Relaxed point defects in Sc2Si2O7 (Fd-3m)

Each is one defect in a periodic cell, named by the atoms that it adds and removes. Nearby atoms may have rearranged, and its site needn't be the most stable one. Unless it was free, the lattice is the bulk crystal's, which may come from another functional.

One Si vacancy (O84Sc24Si23), relaxed in r2SCAN:
131
Lattice="9.2863 4.6432 -4.6432 -13.9295 -18.5726 4.6432 -18.5726 0 0" pbc="T T T"
O -5.837 3.504 -3.998
O 3.542 3.482 -3.93
O -3.426 1.117 -3.485
O -9.981 1.155 -3.481
O -6.265 1.15 -3.505
O 2.99 1.166 -3.456
O 5.773 1.164 -3.462
O -0.545 1.26 -3.548
O -8.125 3.011 -3.517
O 1.231 3.072 -3.417
O 3.347 -1.128 -3.05
O -5.831 -1.184 -2.984
Si -13.994 -2.319 -2.352
Sc -2.349 -0.208 -2.39
Si -11.608 -4.609 -2.282
Sc -0.199 -2.485 -2.295
Sc -9.44 -2.414 -2.32
Si -4.672 -2.364 -2.31
Sc -11.655 -0.027 -2.318
Si -6.967 -0.003 -2.325
Si -9.281 2.32 -2.323
Si 2.458 0.101 -2.188
O -12.882 -3.504 -1.652
O 1.177 1.142 -1.683
O -8.106 1.168 -1.651
O -3.521 -3.527 -1.636
O -10.564 -3.744 -1.259
O 1.596 -1.122 -1.278
O -5.796 -8.659 -1.175
O -15.072 -8.606 -1.165
O -1.152 -7.651 -1.177
O -8.319 -5.941 -1.179
O -17.896 -5.802 -1.161
O -15.104 -5.809 -1.154
O -5.728 -5.837 -1.175
O -3.006 -5.837 -1.177
O -1.19 -3.996 -1.154
O -15.153 -2.989 -1.201
O -13.292 -1.151 -1.2
O -3.959 -1.189 -1.158
O -10.459 -1.115 -1.157
O -5.783 0.679 -1.166
O -10.374 -7.611 -1.079
O -12.241 -5.76 -1.091
O -5.843 -3.019 -1.13
O -1.163 -1.185 -1.073
O -7.634 -1.142 -1.122
O -15.035 0.743 -1.1
O -12.747 -8.12 -0.696
O -3.488 -8.139 -0.698
O -17.443 -3.48 -0.683
O -8.186 -3.376 -0.555
Sc -6.931 -7.145 -0.194
Sc -11.602 -2.417 -0.117
Sc 0.045 0.069 -0.118
Si -18.549 -13.941 0.036
Sc -11.541 -11.652 -0.012
Si -16.231 -11.634 -0.004
Si -6.937 -11.628 -0.007
Si -13.919 -9.282 -0.005
Sc -9.318 -9.267 -0.007
Si -4.632 -9.304 0.02
Sc -18.538 -9.215 -0.049
Si -11.572 -6.952 0.046
Si -2.344 -6.973 -0.017
Si -18.577 -4.662 0.018
Sc -13.929 -4.633 -0.021
Sc -4.694 -4.595 -0.024
Si -16.267 -2.332 -0.023
Sc -9.267 0.004 -0.022
Si -4.612 -0.002 -0.005
Sc -16.226 -6.932 0.11
Sc -2.292 -2.288 0.117
Si -6.918 -2.247 0.054
Sc -20.782 -11.508 0.21
O -8.821 -4.163 0.461
O -15.089 -10.463 0.675
O -5.786 -10.46 0.691
O -19.76 -5.818 0.694
O -10.485 -5.939 0.973
O -17.407 -14.661 1.146
O -12.73 -12.777 1.145
O -17.418 -10.953 1.115
O -20.239 -8.157 1.081
O -5.347 -8.124 1.131
O -22.104 -6.279 1.148
O -8.095 -14.615 1.165
O -22.037 -12.763 1.151
O -19.242 -12.764 1.211
O -15.553 -12.791 1.163
O -9.943 -12.775 1.151
O -6.257 -12.772 1.162
O -8.106 -10.917 1.161
O -22.032 -9.982 1.2
O -12.787 -10.005 1.157
O -10.961 -8.237 1.151
O -17.415 -8.137 1.221
O -14.624 -8.135 1.153
O -8.143 -8.071 1.153
O -12.835 -6.317 1.154
O -17.41 -5.327 1.159
O -15.052 -15.116 1.634
O -10.452 -10.485 1.629
O -24.379 -15.109 1.662
O -19.689 -10.423 1.72
Sc -20.923 -14.008 2.284
Si -16.229 -13.998 2.289
Si -25.509 -13.925 2.327
Sc -13.878 -11.577 2.267
Si -9.272 -11.609 2.313
Sc -16.337 -9.464 2.321
Si -11.64 -9.336 2.325
Sc -7.003 -9.29 2.322
Sc -18.473 -16.288 2.361
Sc -27.791 -16.192 2.369
Si -13.863 -16.192 2.367
Sc -11.614 -13.921 2.366
Sc -23.237 -11.659 2.354
Si -18.508 -11.605 2.388
O -17.413 -12.894 2.988
O -26.691 -12.779 3.013
O -24.352 -16.94 3.49
O -15.035 -16.948 3.466
O -16.9 -15.158 3.456
O -29.004 -15.079 3.521
O -26.211 -15.101 3.471
O -22.511 -15.085 3.461
O -19.705 -15.105 3.453
O -13.203 -15.096 3.533
O -26.667 -17.436 3.966
O -17.391 -17.429 3.969
